Relaxed structures from a DFT study of a single Co adatom on bare CoSi2(111), ending in a Si-Co-Si trilayer

They can include metastable forms and reference structures, such as a clean host or a free molecule. Learned potentials proposed many of the starting structures, and made any amorphous part.

A clean slab (27 Co and 54 Si atoms), relaxed in r2SCAN+rVV10 with the first 27 atoms held:
81
Lattice="11.2586 0 0 -5.6293 9.7502 0 0 0 23.1" pbc="T T F"
Si 0 0 2
Si 3.753 0 2
Si 7.506 0 2
Si -1.876 3.25 2
Si 1.876 3.25 2
Si 5.629 3.25 2
Si -3.753 6.5 2
Si 0 6.5 2
Si 3.753 6.5 2
Co 0 2.167 2.766
Co 3.753 2.167 2.766
Co 7.506 2.167 2.766
Co -1.876 5.417 2.766
Co 1.876 5.417 2.766
Co 5.629 5.417 2.766
Co -3.753 8.667 2.766
Co 0 8.667 2.766
Co 3.753 8.667 2.766
Si 1.876 1.083 3.532
Si 5.629 1.083 3.532
Si 9.382 1.083 3.532
Si 0 4.333 3.532
Si 3.753 4.333 3.532
Si 7.506 4.333 3.532
Si -1.876 7.583 3.532
Si 1.876 7.583 3.532
Si 5.629 7.583 3.532
Si 0 2.167 5.034
Si 3.753 2.167 5.034
Si 7.506 2.167 5.034
Si -1.876 5.417 5.034
Si 1.876 5.417 5.034
Si 5.629 5.417 5.034
Si -3.753 8.667 5.034
Si 0 8.667 5.034
Si 3.753 8.667 5.034
Co 1.876 1.083 5.851
Co 5.629 1.083 5.851
Co 9.382 1.083 5.851
Co 0 4.333 5.851
Co 3.753 4.333 5.851
Co 7.506 4.333 5.851
Co -1.876 7.583 5.851
Co 1.876 7.583 5.851
Co 5.629 7.583 5.851
Si 0 0 6.663
Si 3.753 0 6.663
Si 7.506 0 6.663
Si -1.876 3.25 6.663
Si 1.876 3.25 6.663
Si 5.629 3.25 6.663
Si -3.753 6.5 6.663
Si 0 6.5 6.663
Si 3.753 6.5 6.663
Si 1.876 1.083 8.147
Si 5.629 1.083 8.147
Si 9.382 1.083 8.147
Si 0 4.333 8.147
Si 3.753 4.333 8.147
Si 7.506 4.333 8.147
Si -1.876 7.583 8.147
Si 1.876 7.583 8.147
Si 5.629 7.583 8.147
Co 0 0 8.955
Co 3.753 0 8.955
Co 7.506 0 8.955
Co -1.876 3.25 8.955
Co 1.876 3.25 8.955
Co 5.629 3.25 8.955
Co -3.753 6.5 8.955
Co 0 6.5 8.955
Co 3.753 6.5 8.955
Si 0 2.167 9.626
Si 3.753 2.167 9.626
Si 7.506 2.167 9.626
Si -1.876 5.417 9.626
Si 1.876 5.417 9.626
Si 5.629 5.417 9.626
Si -3.753 8.667 9.626
Si 0 8.667 9.626
Si 3.753 8.667 9.626

A clean slab (27 Co and 54 Si atoms), relaxed in rev-vdW-DF2 with the first 27 atoms held:
81
Lattice="11.2586 0 0 -5.6293 9.7502 0 0 0 23.1" pbc="T T F"
Si 0 0 2
Si 3.753 0 2
Si 7.506 0 2
Si -1.876 3.25 2
Si 1.876 3.25 2
Si 5.629 3.25 2
Si -3.753 6.5 2
Si 0 6.5 2
Si 3.753 6.5 2
Co 0 2.167 2.766
Co 3.753 2.167 2.766
Co 7.506 2.167 2.766
Co -1.876 5.417 2.766
Co 1.876 5.417 2.766
Co 5.629 5.417 2.766
Co -3.753 8.667 2.766
Co 0 8.667 2.766
Co 3.753 8.667 2.766
Si 1.876 1.083 3.532
Si 5.629 1.083 3.532
Si 9.382 1.083 3.532
Si 0 4.333 3.532
Si 3.753 4.333 3.532
Si 7.506 4.333 3.532
Si -1.876 7.583 3.532
Si 1.876 7.583 3.532
Si 5.629 7.583 3.532
Si 0 2.167 5.051
Si 3.753 2.167 5.051
Si 7.506 2.167 5.051
Si -1.876 5.417 5.051
Si 1.876 5.417 5.051
Si 5.629 5.417 5.051
Si -3.753 8.667 5.051
Si 0 8.667 5.051
Si 3.753 8.667 5.051
Co 1.876 1.083 5.889
Co 5.629 1.083 5.889
Co 9.382 1.083 5.889
Co 0 4.333 5.889
Co 3.753 4.333 5.889
Co 7.506 4.333 5.889
Co -1.876 7.583 5.889
Co 1.876 7.583 5.889
Co 5.629 7.583 5.889
Si 0 0 6.73
Si 3.753 0 6.73
Si 7.506 0 6.73
Si -1.876 3.25 6.73
Si 1.876 3.25 6.73
Si 5.629 3.25 6.73
Si -3.753 6.5 6.73
Si 0 6.5 6.73
Si 3.753 6.5 6.73
Si 1.876 1.083 8.21
Si 5.629 1.083 8.21
Si 9.382 1.083 8.21
Si 0 4.333 8.21
Si 3.753 4.333 8.21
Si 7.506 4.333 8.21
Si -1.876 7.583 8.21
Si 1.876 7.583 8.21
Si 5.629 7.583 8.21
Co 0 0 9.05
Co 3.753 0 9.05
Co 7.506 0 9.05
Co -1.876 3.25 9.05
Co 1.876 3.25 9.05
Co 5.629 3.25 9.05
Co -3.753 6.5 9.05
Co 0 6.5 9.05
Co 3.753 6.5 9.05
Si 0 2.167 9.768
Si 3.753 2.167 9.768
Si 7.506 2.167 9.768
Si -1.876 5.417 9.768
Si 1.876 5.417 9.768
Si 5.629 5.417 9.768
Si -3.753 8.667 9.768
Si 0 8.667 9.768
Si 3.753 8.667 9.768

A clean slab (27 Co and 54 Si atoms), relaxed in RPBE with the first 27 atoms held:
81
Lattice="11.2586 0 0 -5.6293 9.7502 0 0 0 23.1" pbc="T T F"
Si 0 0 2
Si 3.753 0 2
Si 7.506 0 2
Si -1.876 3.25 2
Si 1.876 3.25 2
Si 5.629 3.25 2
Si -3.753 6.5 2
Si 0 6.5 2
Si 3.753 6.5 2
Co 0 2.167 2.766
Co 3.753 2.167 2.766
Co 7.506 2.167 2.766
Co -1.876 5.417 2.766
Co 1.876 5.417 2.766
Co 5.629 5.417 2.766
Co -3.753 8.667 2.766
Co 0 8.667 2.766
Co 3.753 8.667 2.766
Si 1.876 1.083 3.532
Si 5.629 1.083 3.532
Si 9.382 1.083 3.532
Si 0 4.333 3.532
Si 3.753 4.333 3.532
Si 7.506 4.333 3.532
Si -1.876 7.583 3.532
Si 1.876 7.583 3.532
Si 5.629 7.583 3.532
Si 0 2.167 5.064
Si 3.753 2.167 5.064
Si 7.506 2.167 5.064
Si -1.876 5.417 5.064
Si 1.876 5.417 5.064
Si 5.629 5.417 5.064
Si -3.753 8.667 5.064
Si 0 8.667 5.064
Si 3.753 8.667 5.064
Co 1.876 1.083 5.924
Co 5.629 1.083 5.924
Co 9.382 1.083 5.924
Co 0 4.333 5.924
Co 3.753 4.333 5.924
Co 7.506 4.333 5.924
Co -1.876 7.583 5.924
Co 1.876 7.583 5.924
Co 5.629 7.583 5.924
Si 0 0 6.787
Si 3.753 0 6.787
Si 7.506 0 6.787
Si -1.876 3.25 6.787
Si 1.876 3.25 6.787
Si 5.629 3.25 6.787
Si -3.753 6.5 6.787
Si 0 6.5 6.787
Si 3.753 6.5 6.787
Si 1.876 1.083 8.268
Si 5.629 1.083 8.268
Si 9.382 1.083 8.268
Si 0 4.333 8.268
Si 3.753 4.333 8.268
Si 7.506 4.333 8.268
Si -1.876 7.583 8.268
Si 1.876 7.583 8.268
Si 5.629 7.583 8.268
Co 0 0 9.131
Co 3.753 0 9.131
Co 7.506 0 9.131
Co -1.876 3.25 9.131
Co 1.876 3.25 9.131
Co 5.629 3.25 9.131
Co -3.753 6.5 9.131
Co 0 6.5 9.131
Co 3.753 6.5 9.131
Si 0 2.167 9.85
Si 3.753 2.167 9.85
Si 7.506 2.167 9.85
Si -1.876 5.417 9.85
Si 1.876 5.417 9.85
Si 5.629 5.417 9.85
Si -3.753 8.667 9.85
Si 0 8.667 9.85
Si 3.753 8.667 9.85
